Relaxed point defects in Ti5TaN6 (C2/m)

Each is one defect in a periodic cell, named by the atoms that it adds and removes. Nearby atoms may have rearranged, and its site needn't be the most stable one. Unless it was free, the lattice is the bulk crystal's, which may come from another functional.

Ge in place of one N atom (GeN47Ta8Ti40), relaxed in r2SCAN:
96
Lattice="3.4917 0 -9.8411 -10.4436 0 -0.0136 5.2218 9.0484 0.0068" pbc="T T T"
Ti -4.336 4.522 -9.845
Ti 0.886 4.526 -9.839
N -3.384 0 -8.684
N 1.744 0 -8.656
N -6.076 1.529 -8.655
N 1.711 3.059 -8.663
N -3.511 5.99 -8.67
N -0.859 1.524 -8.627
N -3.474 2.993 -8.632
N -0.852 4.53 -8.638
N 4.37 4.519 -8.631
N 1.748 6.055 -8.625
N -0.855 7.519 -8.649
N 4.363 7.524 -8.62
Ta -5.085 0 -7.489
Ti 2.56 1.633 -7.507
Ti -2.662 7.416 -7.514
Ta 0.004 0 -7.383
Ti -2.583 1.499 -7.392
Ti -5.207 3.018 -7.397
Ti 0.009 3.032 -7.389
Ta -2.608 4.514 -7.395
Ta 2.613 4.534 -7.388
Ti 0.015 6.03 -7.39
Ti 5.231 6.016 -7.382
Ti 2.639 7.55 -7.385
N -4.31 1.535 -6.161
N -1.726 3.009 -6.155
N -1.721 6.01 -6.15
N 0.912 7.513 -6.154
Ge -7.02 0 -6.106
N -1.746 0 -6.136
N 0.853 1.533 -6.147
N 3.501 3.038 -6.143
N -4.354 4.525 -6.143
N 0.868 4.523 -6.136
N 3.496 6.039 -6.148
N 6.074 7.515 -6.14
Ti -3.472 0 -4.929
Ti -0.891 1.538 -4.92
Ti -3.464 3.008 -4.923
Ti 1.739 2.983 -4.915
Ti -6.075 4.541 -4.921
Ti -0.853 4.508 -4.914
Ti 1.757 6.041 -4.916
Ti -3.483 6.065 -4.922
Ti 4.331 7.511 -4.913
Ti 1.545 0 -4.779
Ti -5.994 1.669 -4.847
Ti -0.772 7.38 -4.84
N -5.184 0 -3.691
N -0.068 0 -3.655
N -7.846 1.532 -3.679
N -2.626 1.526 -3.691
N -0.005 2.99 -3.69
N -5.194 3.057 -3.664
N -2.586 4.535 -3.704
N 2.636 4.514 -3.698
N 0.028 5.991 -3.657
N -5.227 6.058 -3.697
N -2.624 7.517 -3.672
N 2.596 7.522 -3.684
Ta -6.959 0 -2.474
Ta -1.748 0 -2.457
Ti -4.348 1.516 -2.461
Ti -6.952 3.02 -2.463
Ti -1.735 3.021 -2.463
Ta -4.347 4.536 -2.468
Ta 0.874 4.513 -2.461
Ti -1.73 6.028 -2.457
Ti 3.487 6.027 -2.456
Ti 0.874 7.533 -2.455
Ti 0.858 1.508 -2.439
Ti -4.363 7.54 -2.446
N -8.713 0 -1.23
N -3.499 0 -1.219
N -6.075 1.522 -1.242
N -0.877 1.523 -1.22
N -3.472 3.018 -1.232
N 1.753 3 -1.222
N -6.102 4.523 -1.223
N -0.88 4.526 -1.217
N -3.469 6.049 -1.229
N 1.75 6.031 -1.226
N -0.853 7.526 -1.235
N 4.345 7.525 -1.213
Ti -5.22 0 -0.017
Ti 0 0 -0.007
Ti -7.82 1.532 -0.024
Ti -2.619 1.545 -0.005
Ti -5.22 2.991 -0.009
Ti -0.002 2.996 -0.008
Ti -5.224 6.053 -0.015
Ti 0.002 6.057 -0.002
Ti -2.599 7.517 -0.017
Ti 2.603 7.504 0.002
